Relaxed point defects in InPO4 (Cmcm)

Each is one defect in a periodic cell, named by the atoms that it adds and removes. Nearby atoms may have rearranged, and its site needn't be the most stable one. Unless it was free, the lattice is the bulk crystal's, which may come from another functional.

O in place of one P atom (In16O65P15, charge -7), loosely relaxed in r2SCAN+rVV10:
96
Lattice="10.6612 0 0 5.3306 -7.9568 -6.7763 5.3306 7.9568 -6.7763" pbc="T T T"
P 13.328 -1.16 -11.788
P 18.605 -1.072 -11.803
O 14.591 -0.22 -11.841
O 17.287 -0.212 -11.839
O 12.138 -0.253 -11.602
O 19.751 -0.11 -11.6
O 11.471 2.474 -11.154
O 13.408 -2.057 -10.573
O 18.547 -1.993 -10.601
O 15.952 2.171 -10.605
In 10.641 0.017 -10.118
In 15.896 0.209 -10.112
O 15.934 -1.841 -9.996
O 10.788 2.024 -9.915
O 10.587 -2.059 -9.826
O 7.878 1.887 -9.647
O 13.464 1.903 -9.539
O 17.254 -3.628 -8.95
O 11.758 -3.971 -8.757
P 16.013 -2.754 -8.808
O 14.724 -3.612 -8.739
P 10.65 -2.942 -8.579
O 9.282 -3.705 -8.502
O 14.665 4.153 -8.481
O 6.654 0.213 -8.39
O 9.177 0.158 -8.402
P 7.948 1.104 -8.385
O 17.204 4.03 -8.402
O 11.85 4.21 -8.369
O 9.323 4.273 -8.397
P 10.593 5.132 -8.397
O 12.073 0.156 -8.262
O 14.585 0.171 -8.306
P 13.293 1.1 -8.282
P 15.948 5.03 -8.328
O 16.104 -2.063 -7.457
O 7.998 -6.018 -7.411
O 13.449 -5.857 -7.379
O 10.887 -2.173 -7.31
O 7.986 1.889 -7.091
O 10.638 5.973 -7.137
O 13.323 1.933 -7.014
O 15.983 5.694 -7.009
O 5.69 -4.769 -6.922
In 7.564 -3.906 -6.871
In 10.619 -7.884 -6.765
In 7.984 3.99 -6.802
In 13.352 4.057 -6.846
In 10.418 -0.264 -6.67
In 5.341 -0.139 -6.701
In 14.464 -4.075 -6.574
In 5.512 -6.878 -6.489
O 8.365 -1.854 -6.523
O 10.681 -5.866 -6.372
O 10.638 1.864 -6.378
O 5.353 1.957 -6.436
O 13.538 -2.089 -6.315
O 8.002 6.032 -6.321
O 13.309 6.099 -6.33
O 8.989 -4.475 -5.204
O 6.767 -2.836 -5.173
O 12.045 -0.412 -5.164
P 5.357 2.772 -5.174
O 4.108 3.702 -5.179
O 6.612 3.684 -5.159
O 11.932 3.655 -5.189
P 10.445 -5.001 -5.142
O 11.445 -3.868 -5.061
P 7.861 -1.57 -5.054
P 13.351 -1.245 -5.075
O 6.73 -0.388 -5.062
O 14.598 -0.251 -5.057
P 10.679 2.709 -5.135
O 9.407 3.637 -5.129
O 9.205 -0.345 -4.968
O 3.742 -4.467 -4.676
O 5.361 1.988 -3.894
O 10.722 1.958 -3.827
O 13.367 -1.918 -3.732
In 7.495 -4.112 -3.561
O 8.255 -2.027 -3.615
In 12.928 -4.013 -3.477
In 2.785 3.944 -3.518
In 10.539 -0.157 -3.358
In 5.399 -0.046 -3.402
In 7.935 3.879 -3.419
O 2.815 1.912 -3.182
O 7.986 1.847 -3.138
O 5.354 -2.048 -2.907
O 10.799 -2.141 -2.829
O 12.171 0.17 -2.012
P 2.69 1.107 -1.897
O 9.144 0.134 -1.8
O 4.002 0.235 -1.775
P 8.028 1.155 -1.778
O 6.664 0.363 -1.665
